Relaxed crystal structures

Hg2SnSiAs4 (I-4), relaxed in r2SCAN+rVV10:
{"group": "I-4", "cell": {"a": 5.995, "c": 11.52}, "sites": [["Hg", "2a", 0, 0, 0], ["Hg", "2c", 0, 0.5, 0.25], ["Sn", "2b", 0, 0, 0.5], ["Si", "2d", 0, 0.5, 0.75], ["As", "8g", 0.2289, 0.2697, 0.6332]]}

Be2SnSiAs4 (I-4), relaxed in r2SCAN+rVV10:
{"group": "I-4", "cell": {"a": 5.458, "c": 10.939}, "sites": [["Be", "2a", 0, 0, 0], ["Be", "2c", 0, 0.5, 0.25], ["Sn", "2b", 0, 0, 0.5], ["Si", "2d", 0, 0.5, 0.75], ["As", "8g", 0.2157, 0.2299, 0.1322]]}

Cu2ZnSnSe4 (I-4), relaxed in r2SCAN+rVV10:
{"group": "I-4", "cell": {"a": 5.671, "c": 11.325}, "sites": [["Cu", "2a", 0, 0, 0], ["Cu", "2c", 0, 0.5, 0.25], ["Zn", "2b", 0, 0, 0.5], ["Sn", "2d", 0, 0.5, 0.75], ["Se", "8g", 0.2326, 0.2595, 0.1199]]}

HgZnSn2Sb4 (I-4), relaxed in r2SCAN+rVV10:
{"group": "I-4", "cell": {"a": 6.393, "c": 12.783}, "sites": [["Hg", "2a", 0, 0, 0], ["Zn", "2c", 0, 0.5, 0.25], ["Sn", "2b", 0, 0, 0.5], ["Sn", "2d", 0, 0.5, 0.75], ["Sb", "8g", 0.2347, 0.2606, 0.1292]]}

MgZnSn2As4 (I-4), relaxed in r2SCAN+rVV10:
{"group": "I-4", "cell": {"a": 5.942, "c": 11.848}, "sites": [["Mg", "2a", 0, 0, 0], ["Zn", "2c", 0, 0.5, 0.25], ["Sn", "2b", 0, 0, 0.5], ["Sn", "2d", 0, 0.5, 0.75], ["As", "8g", 0.2376, 0.2593, 0.1288]]}

CdZnSn2As4 (I-4), relaxed in r2SCAN+rVV10:
{"group": "I-4", "cell": {"a": 5.968, "c": 11.874}, "sites": [["Cd", "2a", 0, 0, 0], ["Zn", "2c", 0, 0.5, 0.25], ["Sn", "2b", 0, 0, 0.5], ["Sn", "2d", 0, 0.5, 0.75], ["As", "8g", 0.2376, 0.26, 0.3698]]}

MgCdSn2As4 (I-4), relaxed in r2SCAN+rVV10:
{"group": "I-4", "cell": {"a": 6.094, "c": 11.909}, "sites": [["Mg", "2a", 0, 0, 0], ["Cd", "2c", 0, 0.5, 0.25], ["Sn", "2b", 0, 0, 0.5], ["Sn", "2d", 0, 0.5, 0.75], ["As", "8g", 0.2469, 0.2521, 0.8765]]}

Zn2SnSiAs4 (I-4), relaxed in r2SCAN+rVV10:
{"group": "I-4", "cell": {"a": 5.71, "c": 11.315}, "sites": [["Zn", "2a", 0, 0, 0], ["Zn", "2c", 0, 0.5, 0.25], ["Sn", "2b", 0, 0, 0.5], ["Si", "2d", 0, 0.5, 0.75], ["As", "8g", 0.2298, 0.2448, 0.8672]]}

Cd2SnGeAs4 (I-4), relaxed in r2SCAN+rVV10:
{"group": "I-4", "cell": {"a": 6.034, "c": 11.614}, "sites": [["Cd", "2a", 0, 0, 0], ["Cd", "2c", 0, 0.5, 0.25], ["Sn", "2b", 0, 0, 0.5], ["Ge", "2d", 0, 0.5, 0.75], ["As", "8g", 0.2337, 0.264, 0.6306]]}

Hg2SnGeAs4 (I-4), relaxed in r2SCAN+rVV10:
{"group": "I-4", "cell": {"a": 6.03, "c": 11.676}, "sites": [["Hg", "2a", 0, 0, 0], ["Hg", "2c", 0, 0.5, 0.25], ["Sn", "2b", 0, 0, 0.5], ["Ge", "2d", 0, 0.5, 0.75], ["As", "8g", 0.235, 0.2639, 0.6306]]}
